Relaxed structures from a DFT study of these cases:
- a 2-atom Mn cluster on bare AlN(10-10)
- a single Mn adatom on bare AlN(10-10)
- a 3-atom Mn cluster on bare AlN(10-10)
- a 4-atom Mn cluster on bare AlN(10-10)
- a 5-atom Mn cluster on bare AlN(10-10)
- a 6-atom Mn cluster on bare AlN(10-10)

They can include metastable forms and reference structures, such as a clean host or a free molecule. Learned potentials proposed many of the starting structures, and made any amorphous part.

A slab (Al48Mn6N48), relaxed in rev-vdW-DF2 with the first 48 atoms held:
102
Lattice="10.556 0 0 -4.6852 8.7729 0 0 0 27.4" pbc="T T F"
N 8.3 0.931 2
N 0.482 2.393 2
N 3.22 3.856 2
N 5.958 5.318 2
N -1.861 6.78 2
N 0.877 8.242 2
Al 1.306 0.851 2.201
Al 4.044 2.313 2.201
Al 6.782 3.775 2.201
Al -1.037 5.237 2.201
Al 1.701 6.699 2.201
Al 4.439 8.161 2.201
Al 6.656 0.716 2.763
N 3.024 0.928 2.84
Al -1.162 2.178 2.763
N 5.762 2.39 2.84
Al 1.576 3.64 2.763
N -2.057 3.853 2.84
Al 4.313 5.102 2.763
N 0.681 5.315 2.84
Al -3.505 6.564 2.763
N 3.419 6.777 2.84
Al -0.767 8.026 2.763
N -4.399 8.239 2.84
N 6.92 0.221 4.64
N -0.898 1.683 4.64
N 1.84 3.146 4.64
N 4.577 4.608 4.64
N -3.241 6.07 4.64
N -0.503 7.532 4.64
Al -0.01 0.019 4.68
Al 2.728 1.482 4.68
Al 5.466 2.944 4.68
Al -2.352 4.406 4.68
Al 0.386 5.868 4.68
Al 3.124 7.33 4.68
Al 5.277 0.003 5.512
N 1.644 0.218 5.535
Al 8.015 1.465 5.512
N 4.381 1.681 5.535
Al 0.197 2.927 5.512
N 7.119 3.143 5.535
Al 2.935 4.389 5.512
N -0.699 4.605 5.535
Al 5.672 5.852 5.512
N 2.039 6.067 5.535
Al -2.146 7.314 5.512
N 4.776 7.529 5.535
Al 1.362 0.745 7.34
N 8.282 0.95 7.341
N 0.468 2.417 7.31
N 3.216 3.877 7.327
Al -0.979 5.122 7.342
N 5.943 5.342 7.332
Al 1.766 6.596 7.347
N -1.867 6.797 7.323
N 0.87 8.274 7.339
Al 4.115 2.203 7.363
Al 6.829 3.656 7.357
Al 4.493 8.044 7.365
N 3.018 0.944 8.234
Al -1.165 2.202 8.223
Al 1.554 3.664 8.204
N 8.478 3.871 8.227
Al 4.293 5.132 8.22
N 0.67 5.347 8.223
Al -3.508 6.603 8.214
Al -0.787 8.044 8.215
N -4.404 8.267 8.231
Al 6.651 0.738 8.252
N 5.75 2.411 8.315
N 3.386 6.806 8.285
Al 2.714 1.438 10.037
N -0.86 1.666 10.003
N 1.84 3.106 9.969
Al 8.197 4.394 10.029
N 4.619 4.595 10.041
Al 0.417 5.869 10.034
N -3.231 6.068 10.025
N -0.496 7.542 10.032
N 6.899 0.217 10.127
Al 5.867 8.754 10.07
Al 5.513 2.931 10.181
Al 3.115 7.288 10.17
Al 5.625 5.984 10.717
Al 5.18 0.105 10.802
N -0.699 4.609 10.829
N 1.668 0.15 10.927
Al 8.084 1.457 10.915
Al 2.946 4.356 10.865
N 4.775 7.537 10.919
Al 0.213 2.931 10.981
N 7.189 3.139 11.021
N 2.016 6.004 10.989
N 4.322 1.714 11.063
Al -2.109 7.244 11.072
Mn 1.4 0.859 12.718
Mn 3.158 2.525 12.696
Mn 8.307 3.241 12.721
Mn -0.922 5.316 12.673
Mn 1.589 5.146 12.826
Mn 0.352 3.051 13.595
